Relaxed surfaces of GaCo6Ni9 (P-6m2)

Miller indices refer to the conventional cell with roughly a = 5.0 Å, c = 8.1 Å. A slab's termination, or an adsorbate's site, needn't be the most stable one. Unless it was free, the lattice is the bulk crystal's, which may come from another functional.

A (0001) slab (12 Co, 2 Ga and 18 Ni atoms, net moment 35.4 μB), relaxed in r2SCAN with the first 16 atoms held:
32
Lattice="4.9658 0 0 -2.4829 4.3005 0 0 0 28.1769" pbc="T T F"
Co 0 0 11.038
Ni 2.483 0.007 11.038
Ni 1.247 2.147 11.038
Ni 3.719 2.147 11.038
Ni 0 1.451 13.021
Ni -1.227 3.575 13.021
Ni 1.227 3.575 13.021
Co 2.483 1.434 13.11
Ga 0 0 15.067
Co -1.239 2.152 15.067
Co 1.239 2.152 15.067
Co 0 4.298 15.067
Co 2.483 1.434 17.024
Ni 0 1.451 17.113
Ni -1.227 3.575 17.113
Ni 1.227 3.575 17.113
Ga 0 0 6.788
Co -1.228 2.158 7.076
Co 1.228 2.158 7.076
Co 0 4.286 7.076
Ni 0 1.434 9.045
Co 2.483 1.434 8.993
Ni -1.241 3.583 9.045
Ni 1.241 3.583 9.045
Co 0 0 19.112
Ni -1.23 2.157 19.101
Ni 1.23 2.157 19.101
Ni 0 4.288 19.101
Ni 0 1.42 21.068
Co 2.483 1.434 21.061
Ni -1.253 3.591 21.068
Ni 1.253 3.591 21.068

A (0001) slab (12 Co, 2 Ga and 18 Ni atoms, net moment 34.4 μB), relaxed in r2SCAN with the first 16 atoms held:
32
Lattice="4.9658 0 0 -2.4829 4.3005 0 0 0 28.1511" pbc="T T F"
Ga 0 0 11.038
Co -1.239 2.152 11.038
Co 1.239 2.152 11.038
Co 0 4.298 11.038
Co 2.483 1.434 12.995
Ni 0 1.451 13.084
Ni -1.227 3.575 13.084
Ni 1.227 3.575 13.084
Co 0 0 15.067
Ni 2.483 0.007 15.067
Ni 1.247 2.147 15.067
Ni 3.719 2.147 15.067
Ni 0 1.451 17.05
Ni -1.227 3.575 17.05
Ni 1.227 3.575 17.05
Co 2.483 1.434 17.138
Co 0 0 7.049
Ni 2.483 0.017 7.034
Ni 1.256 2.142 7.034
Ni 3.709 2.142 7.034
Ni 0 1.46 8.988
Ni -1.218 3.57 8.988
Ni 1.218 3.57 8.988
Co 2.483 1.434 9.067
Ga 0 0 19.084
Co -1.233 2.155 19.1
Co 1.233 2.155 19.1
Co 0 4.291 19.1
Co 2.483 1.434 21.007
Ni 0 1.445 21.109
Ni -1.232 3.578 21.109
Ni 1.232 3.578 21.109

A (10-10) slab (18 Co, 3 Ga and 27 Ni atoms, net moment 51.8 μB), relaxed in r2SCAN with the first 16 atoms held:
48
Lattice="4.9658 0 0 0 8.0569 0 0 0 25.4947" pbc="T T F"
Co 0 0 11.32
Ga 2.483 0 11.317
Ni 0 4.028 11.311
Co 2.483 4.028 11.317
Ni 1.227 2.046 12.043
Ni 3.739 2.046 12.043
Ni 1.227 6.011 12.043
Ni 3.739 6.011 12.043
Co 1.239 0 13.466
Co 3.727 0 13.466
Ni 1.247 4.028 13.471
Ni 3.719 4.028 13.471
Ni 0 2.046 14.167
Co 2.483 1.957 14.184
Ni 0 6.011 14.167
Co 2.483 6.1 14.184
Ga 0 0 6.907
Co 2.483 0 7.165
Co 0 4.028 7.159
Ni 2.483 4.028 7.173
Ni 1.24 2.009 7.717
Ni 3.726 2.009 7.717
Ni 1.24 6.048 7.717
Ni 3.726 6.048 7.717
Co 1.22 0 9.174
Co 3.746 0 9.174
Ni 1.247 4.028 9.203
Ni 3.719 4.028 9.203
Co 0 1.96 9.869
Ni 2.483 2.031 9.865
Ni 2.483 6.026 9.865
Co 0 6.097 9.869
Ga 0 0 15.615
Co 2.483 0 15.641
Co 0 4.028 15.644
Ni 2.483 4.028 15.594
Ni 1.258 2.035 16.316
Ni 3.707 2.035 16.316
Ni 1.258 6.022 16.316
Ni 3.707 6.022 16.316
Co 1.258 0 17.822
Co 3.707 0 17.822
Ni 1.25 4.028 17.767
Ni 3.716 4.028 17.767
Co 0 1.987 18.357
Ni 2.483 2.014 18.359
Ni 2.483 6.043 18.359
Co 0 6.07 18.357

A (10-11) slab (18 Co, 3 Ga and 27 Ni atoms, net moment 52 μB), relaxed in r2SCAN with the first 16 atoms held:
48
Lattice="4.9658 0 0 2.4829 9.1328 0 0 0 23.8539" pbc="T T F"
Ni 4.966 1.936 10.804
Co 2.483 2.006 10.861
Ni 3.739 6.546 10.856
Ni 6.192 6.546 10.856
Co 1.239 4.071 11.149
Co 3.727 4.071 11.149
Ni 4.966 8.64 11.144
Co 2.483 8.637 11.15
Ni 1.256 0.911 12.724
Ni 3.709 0.911 12.724
Co 2.483 5.459 12.704
Ni 4.966 5.546 12.73
Co 2.483 3.056 13.05
Ga 4.966 3.058 13.047
Ni 3.719 7.623 13.05
Ni 6.213 7.623 13.05
Ni 2.483 3.966 7.074
Co 4.966 4.05 7.14
Ni 3.726 8.572 7.11
Ni 6.206 8.572 7.11
Co 3.714 6.121 7.337
Co 6.217 6.121 7.337
Co 2.483 1.541 7.368
Ni 4.966 1.505 7.419
Ni 1.239 2.945 8.926
Ni 3.727 2.945 8.926
Ni 2.483 7.547 8.925
Co 4.966 7.482 8.878
Co 4.966 5.095 9.238
Ni 1.241 0.507 9.259
Ni 3.725 0.507 9.259
Ga 2.483 5.09 9.255
Ni 1.264 4.52 14.643
Ni 3.702 4.52 14.643
Ni 4.966 9.055 14.584
Co 2.483 9.117 14.671
Ni 2.483 6.642 14.937
Co 1.262 2.047 14.959
Co 3.704 2.047 14.959
Co 4.966 6.634 14.984
Ni 2.483 3.499 16.526
Co 4.966 3.5 16.468
Ni 3.721 8.075 16.482
Ni 6.211 8.075 16.482
Co 4.966 1.085 16.784
Ni 3.718 5.619 16.76
Ni 6.214 5.619 16.76
Ga 2.483 1.021 16.968

A (20-21) slab (30 Co, 5 Ga and 45 Ni atoms, net moment 86.8 μB), relaxed in r2SCAN with the first 32 atoms held:
80
Lattice="4.9658 0 0 2.4829 16.6779 0 0 0 24.5787" pbc="T T F"
Ni 2.483 5.073 10.281
Co 4.966 5.154 10.321
Ni 3.709 13.405 10.306
Ni 6.222 13.405 10.306
Co 2.483 2.783 11.172
Ni 4.966 2.785 11.165
Ni 3.73 11.121 11.175
Ni 6.201 11.121 11.175
Co 4.966 8.936 11.33
Ni 2.483 9.026 11.336
Ni 1.227 0.681 11.361
Ni 3.739 0.681 11.361
Ga 2.483 6.676 12.21
Co 4.966 6.675 12.213
Co 3.722 15.015 12.209
Co 6.21 15.015 12.209
Ni 1.227 4.512 12.384
Ni 3.739 4.512 12.384
Ni 2.483 12.858 12.359
Co 4.966 12.939 12.398
Co 2.483 10.568 13.249
Ni 4.966 10.57 13.243
Ni 1.247 2.228 13.252
Ni 3.719 2.228 13.252
Co 2.483 0.043 13.407
Ni 4.966 0.133 13.414
Ni 3.739 8.465 13.439
Ni 6.192 8.465 13.439
Co 1.239 6.121 14.286
Co 3.727 6.121 14.286
Ga 2.483 14.46 14.288
Co 4.966 14.459 14.291
Ni 2.483 3.865 7.168
Co 4.966 3.876 7.152
Ni 1.244 1.788 7.276
Ni 3.722 1.788 7.276
Ga 4.966 7.825 7.958
Co 3.735 16.131 8.031
Co 6.196 16.131 8.031
Ni 1.241 5.677 8.223
Ni 3.725 5.677 8.223
Co 2.483 7.763 8.197
Ni 4.966 13.981 8.27
Co 2.483 14.062 8.319
Ni 1.247 3.33 9.134
Ni 3.718 3.33 9.134
Ni 2.483 11.666 9.143
Co 4.966 11.684 9.106
Co 4.966 1.132 9.233
Ni 2.483 1.203 9.266
Ni 3.724 9.563 9.252
Ni 6.208 9.563 9.252
Co 1.223 7.234 10.142
Co 3.743 7.234 10.142
Co 2.483 15.571 10.112
Ga 4.966 15.565 10.136
Ni 4.966 3.976 14.417
Ni 3.74 12.312 14.438
Ni 6.192 12.312 14.438
Co 2.483 4.058 14.487
Ni 2.483 1.712 15.3
Co 4.966 1.715 15.342
Ni 3.736 10.01 15.33
Ni 6.196 10.01 15.33
Co 2.483 7.883 15.447
Ni 4.966 7.876 15.493
Ni 3.742 16.25 15.478
Ni 6.19 16.25 15.478
Co 2.483 5.614 16.306
Co 2.483 11.838 16.426
Ni 4.966 11.815 16.426
Co 3.745 13.901 16.413
Co 6.186 13.901 16.413
Ni 1.248 3.459 16.481
Ni 3.718 3.459 16.481
Ga 4.966 5.587 16.476
Ni 1.246 1.148 17.302
Ni 3.72 1.148 17.302
Co 2.483 15.713 17.459
Ni 4.966 15.733 17.459
